Relaxed surfaces of TiCs2I6 (Fm-3m)

Miller indices refer to the conventional cell with roughly a = 11.7 Å. A slab's termination, or an adsorbate's site, needn't be the most stable one. Unless it was free, the lattice is the bulk crystal's, which may come from another functional.

A (111) slab (4 Cs, 12 I and 2 Ti atoms), relaxed in r2SCAN:
18
Lattice="8.2366 0 0 -4.1183 7.1331 0 0 0 26.4678" pbc="T T F"
I 0 2.268 8.266
I -2.154 5.999 8.266
I 2.154 5.999 8.266
Cs 4.118 2.378 8.474
Ti 0 0 9.821
I 1.942 1.121 11.481
I 6.294 1.121 11.481
I 4.118 4.89 11.481
Cs 0 4.755 11.556
Cs 0 0 14.911
I -1.942 3.634 14.987
I 1.942 3.634 14.987
I 0 6.998 14.987
Ti 0 4.755 16.646
Cs 4.118 2.378 17.994
I 0 2.487 18.202
I -1.964 5.889 18.202
I 1.964 5.889 18.202

A (331) slab (8 Cs, 24 I and 4 Ti atoms), relaxed in r2SCAN:
36
Lattice="8.2366 0 0 4.1183 17.9513 0 0 0 28.2083" pbc="T T F"
I 6.103 17.59 8.166
I 10.37 17.59 8.166
I 8.237 2.765 9.452
Cs 4.118 2.747 9.677
Ti 8.237 0.046 9.967
I 4.118 15.31 10.665
Cs 8.237 15.445 10.841
I 2.138 6.151 10.975
I 6.099 6.151 10.975
I 1.925 0.5 12.003
I 6.312 0.5 12.003
I 4.118 9.293 12.139
Cs 8.237 9.28 12.397
Ti 4.118 6.606 12.814
I 6.316 12.771 13.403
I 10.158 12.771 13.403
Cs 8.237 3.724 13.518
I 4.118 3.918 13.473
I 8.237 15.923 14.736
Cs 4.118 16.116 14.69
I 2.197 7.07 14.805
I 6.039 7.07 14.805
Ti 8.237 13.235 15.395
Cs 4.118 10.561 15.811
I 8.237 10.548 16.069
I 1.925 1.39 16.206
I 6.312 1.39 16.206
I 6.256 13.69 17.233
I 10.217 13.69 17.233
Cs 4.118 4.396 17.367
I 8.237 4.531 17.543
Ti 8.237 1.844 18.241
Cs 8.237 17.094 18.532
I 4.118 17.076 18.756
I 1.985 2.251 20.042
I 6.251 2.251 20.042

A (110) slab (6 Cs, 18 I and 3 Ti atoms), relaxed in r2SCAN:
27
Lattice="8.2366 0 0 0 11.6484 0 0 0 28.5325" pbc="T T F"
I 1.984 0 8.2
I 6.253 0 8.2
Ti 0 0 10.045
I 0 2.771 10.142
I 0 8.878 10.142
Cs 4.118 2.681 10.354
Cs 4.118 8.967 10.354
I 1.922 0 12.131
I 6.315 0 12.131
I 2.168 5.824 12.297
I 6.068 5.824 12.297
Cs 0 2.862 14.266
I 4.118 3.054 14.266
Ti 4.118 5.824 14.266
I 4.118 8.594 14.266
Cs 0 8.786 14.266
I 2.168 5.824 16.235
I 6.068 5.824 16.235
I 1.922 0 16.401
I 6.315 0 16.401
Cs 4.118 2.681 18.179
Cs 4.118 8.967 18.179
I 0 2.771 18.39
I 0 8.878 18.39
Ti 0 0 18.487
I 1.984 0 20.332
I 6.253 0 20.332

A (211) slab (10 Cs, 30 I and 5 Ti atoms), relaxed in r2SCAN:
45
Lattice="8.2366 0 0 0 20.1756 0 0 0 30.4125" pbc="T T F"
I 0 1.634 8.253
I 1.952 18.547 9.339
I 6.284 18.547 9.339
Ti 0 20.116 10.364
I 4.118 15.001 10.487
Cs 0 15.29 10.646
Cs 0 4.543 10.739
I 1.97 1.528 11.656
I 6.266 1.528 11.656
I 2.143 11.836 11.693
I 6.093 11.836 11.693
Cs 4.118 18.529 12.746
I 0 18.553 12.749
Ti 4.118 13.484 12.756
I 0 8.285 12.911
Cs 4.118 8.692 13.07
I 2.184 15.072 13.919
I 6.053 15.072 13.919
I 1.963 5.121 14.082
I 6.273 5.121 14.082
I 4.118 11.903 15.08
Cs 0 1.495 15.172
Ti 0 6.725 15.206
Cs 0 11.956 15.24
I 4.118 1.547 15.333
I 1.963 8.33 16.33
I 6.273 8.33 16.33
I 2.184 18.554 16.494
I 6.053 18.554 16.494
Cs 4.118 4.758 17.342
I 0 5.166 17.501
I 0 15.073 17.663
Cs 4.118 15.097 17.666
Ti 4.118 20.142 17.657
I 2.143 1.615 18.72
I 6.093 1.615 18.72
I 1.97 11.922 18.756
I 6.266 11.922 18.756
Cs 0 8.907 19.674
Cs 0 18.336 19.767
I 4.118 18.624 19.925
Ti 0 13.51 20.049
I 1.952 15.079 21.074
I 6.284 15.079 21.074
I 0 11.816 22.159
